Relaxed structures from a DFT study of the reaction BH3(g) → BH2* + H* (dissociative adsorption; BH2 goes to the C atom and H to the Si atom) at an atom of a step's edge and the lower terrace's nearest (bare C and bare Si) on otherwise H-covered 4H-SiC(0001) with bilayer steps

They can include metastable forms and reference structures, such as a clean host or a free molecule. Learned potentials proposed many of the starting structures, and made any amorphous part.

A slab (BC80H65Si80), relaxed in r2SCAN+rVV10 with the first 96 atoms held:
226
Lattice="12.2996 0 0 0 21.3035 0 0 0 22.5" pbc="T T F"
H 0 1.775 6
H 3.075 1.775 6
H 6.15 1.775 6
H 9.225 1.775 6
H 1.537 4.438 6
H 4.612 4.438 6
H 7.687 4.438 6
H 10.762 4.438 6
H 0 7.101 6
H 3.075 7.101 6
H 6.15 7.101 6
H 9.225 7.101 6
H 1.537 9.764 6
H 4.612 9.764 6
H 7.687 9.764 6
H 10.762 9.764 6
H 0 12.427 6
H 3.075 12.427 6
H 6.15 12.427 6
H 9.225 12.427 6
H 1.537 15.09 6
H 4.612 15.09 6
H 7.687 15.09 6
H 10.762 15.09 6
H 0 17.753 6
H 3.075 17.753 6
H 6.15 17.753 6
H 9.225 17.753 6
H 1.537 20.416 6
H 4.612 20.416 6
H 7.687 20.416 6
H 10.762 20.416 6
C 0 1.775 7.08
C 3.075 1.775 7.08
C 6.15 1.775 7.08
C 9.225 1.775 7.08
C 1.537 4.438 7.08
C 4.612 4.438 7.08
C 7.687 4.438 7.08
C 10.762 4.438 7.08
C 0 7.101 7.08
C 3.075 7.101 7.08
C 6.15 7.101 7.08
C 9.225 7.101 7.08
C 1.537 9.764 7.08
C 4.612 9.764 7.08
C 7.687 9.764 7.08
C 10.762 9.764 7.08
C 0 12.427 7.08
C 3.075 12.427 7.08
C 6.15 12.427 7.08
C 9.225 12.427 7.08
C 1.537 15.09 7.08
C 4.612 15.09 7.08
C 7.687 15.09 7.08
C 10.762 15.09 7.08
C 0 17.753 7.08
C 3.075 17.753 7.08
C 6.15 17.753 7.08
C 9.225 17.753 7.08
C 1.537 20.416 7.08
C 4.612 20.416 7.08
C 7.687 20.416 7.08
C 10.762 20.416 7.08
Si 0 0 7.707
Si 3.075 0 7.707
Si 6.15 0 7.707
Si 9.225 0 7.707
Si 1.537 2.663 7.707
Si 4.612 2.663 7.707
Si 7.687 2.663 7.707
Si 10.762 2.663 7.707
Si 0 5.326 7.707
Si 3.075 5.326 7.707
Si 6.15 5.326 7.707
Si 9.225 5.326 7.707
Si 1.537 7.989 7.707
Si 4.612 7.989 7.707
Si 7.687 7.989 7.707
Si 10.762 7.989 7.707
Si 0 10.652 7.707
Si 3.075 10.652 7.707
Si 6.15 10.652 7.707
Si 9.225 10.652 7.707
Si 1.537 13.315 7.707
Si 4.612 13.315 7.707
Si 7.687 13.315 7.707
Si 10.762 13.315 7.707
Si 0 15.978 7.707
Si 3.075 15.978 7.707
Si 6.15 15.978 7.707
Si 9.225 15.978 7.707
Si 1.537 18.641 7.707
Si 4.612 18.641 7.707
Si 7.687 18.641 7.707
Si 10.762 18.641 7.707
C 0 0.006 9.546
C 3.075 0.006 9.546
C 6.15 0.006 9.546
C 9.225 0.006 9.546
C 1.538 2.649 9.578
C 4.612 2.649 9.578
C 7.687 2.649 9.578
C 10.762 2.649 9.578
C 0 5.296 9.601
C 3.076 5.296 9.599
C 6.149 5.297 9.599
C 9.225 5.297 9.601
C 1.537 7.968 9.601
C 4.613 7.978 9.614
C 7.687 7.968 9.602
C 10.762 7.968 9.602
C 0 10.644 9.608
C 3.076 10.645 9.615
C 6.148 10.645 9.615
C 9.225 10.644 9.608
C 1.536 13.322 9.594
C 4.612 13.323 9.588
C 7.689 13.322 9.593
C 10.762 13.32 9.596
C 0 15.995 9.6
C 3.075 15.995 9.6
C 6.15 15.995 9.6
C 9.225 15.995 9.6
C 1.537 18.677 9.649
C 4.612 18.677 9.649
C 7.687 18.677 9.649
C 10.762 18.677 9.649
Si 0 1.756 10.172
Si 3.075 1.756 10.172
Si 6.15 1.756 10.172
Si 9.225 1.756 10.172
Si 1.538 4.4 10.229
Si 4.612 4.399 10.229
Si 7.687 4.4 10.23
Si 10.762 4.4 10.23
Si 0 7.065 10.233
Si 3.075 7.065 10.232
Si 6.15 7.065 10.232
Si 9.225 7.065 10.233
Si 1.536 9.744 10.243
Si 7.689 9.744 10.243
Si 10.762 9.744 10.243
Si 0 12.428 10.207
Si 3.076 12.433 10.199
Si 6.15 12.434 10.197
Si 9.225 12.428 10.206
Si 1.537 15.102 10.214
Si 4.612 15.101 10.213
Si 7.688 15.101 10.214
Si 10.762 15.101 10.214
Si 0 17.772 10.245
Si 3.075 17.772 10.245
Si 6.15 17.772 10.245
Si 9.225 17.772 10.245
Si 4.613 9.757 10.271
Si 1.537 20.496 10.257
Si 4.612 20.496 10.257
Si 7.687 20.496 10.257
Si 10.762 20.496 10.257
H 0.002 12.462 11.698
H 3.092 12.477 11.689
H 6.137 12.481 11.686
H 9.223 12.462 11.698
H 1.536 15.094 11.704
H 4.612 15.087 11.703
H 7.687 15.09 11.705
H 10.763 15.093 11.705
H 0 17.735 11.736
H 3.075 17.736 11.736
H 6.15 17.736 11.736
H 9.225 17.736 11.736
C 0 1.586 12.048
C 3.075 1.586 12.048
C 6.15 1.586 12.048
C 9.225 1.586 12.048
C 1.537 4.29 12.116
C 4.612 4.291 12.116
C 7.688 4.29 12.116
C 10.762 4.292 12.117
C -0.001 6.99 12.12
C 3.072 6.982 12.115
C 6.152 6.982 12.116
C 9.225 6.99 12.121
C 1.533 9.633 12.115
C 7.691 9.633 12.115
C 10.762 9.635 12.118
C 4.612 9.668 12.168
Si 1.537 0.518 12.347
Si 4.612 0.518 12.347
Si 7.687 0.518 12.347
Si 10.762 0.517 12.347
H 1.541 10.644 12.543
H 7.683 10.644 12.543
H 10.762 10.648 12.543
Si 0 3.361 12.719
Si 3.075 3.36 12.718
Si 6.15 3.362 12.719
Si 9.225 3.361 12.719
Si 1.536 6.081 12.733
Si 4.612 6.082 12.731
Si 7.689 6.081 12.734
Si 10.762 6.083 12.734
Si 3.061 8.757 12.741
Si 6.162 8.757 12.741
Si 9.226 8.767 12.749
Si 12.298 8.767 12.749
B 4.62 10.918 13.093
H 5.639 11.381 13.519
H 3.608 11.363 13.556
H 1.538 21.201 13.698
H 4.612 21.201 13.698
H 7.687 21.2 13.698
H 10.762 21.2 13.698
H 0 3.349 14.209
H 3.075 3.349 14.209
H 9.225 3.349 14.209
H 6.15 3.35 14.209
H 1.538 6.091 14.224
H 4.611 6.095 14.222
H 7.687 6.09 14.225
H 10.762 6.091 14.225
H 3.057 8.731 14.23
H 6.166 8.735 14.231
H 0 8.772 14.239
H 9.224 8.772 14.239
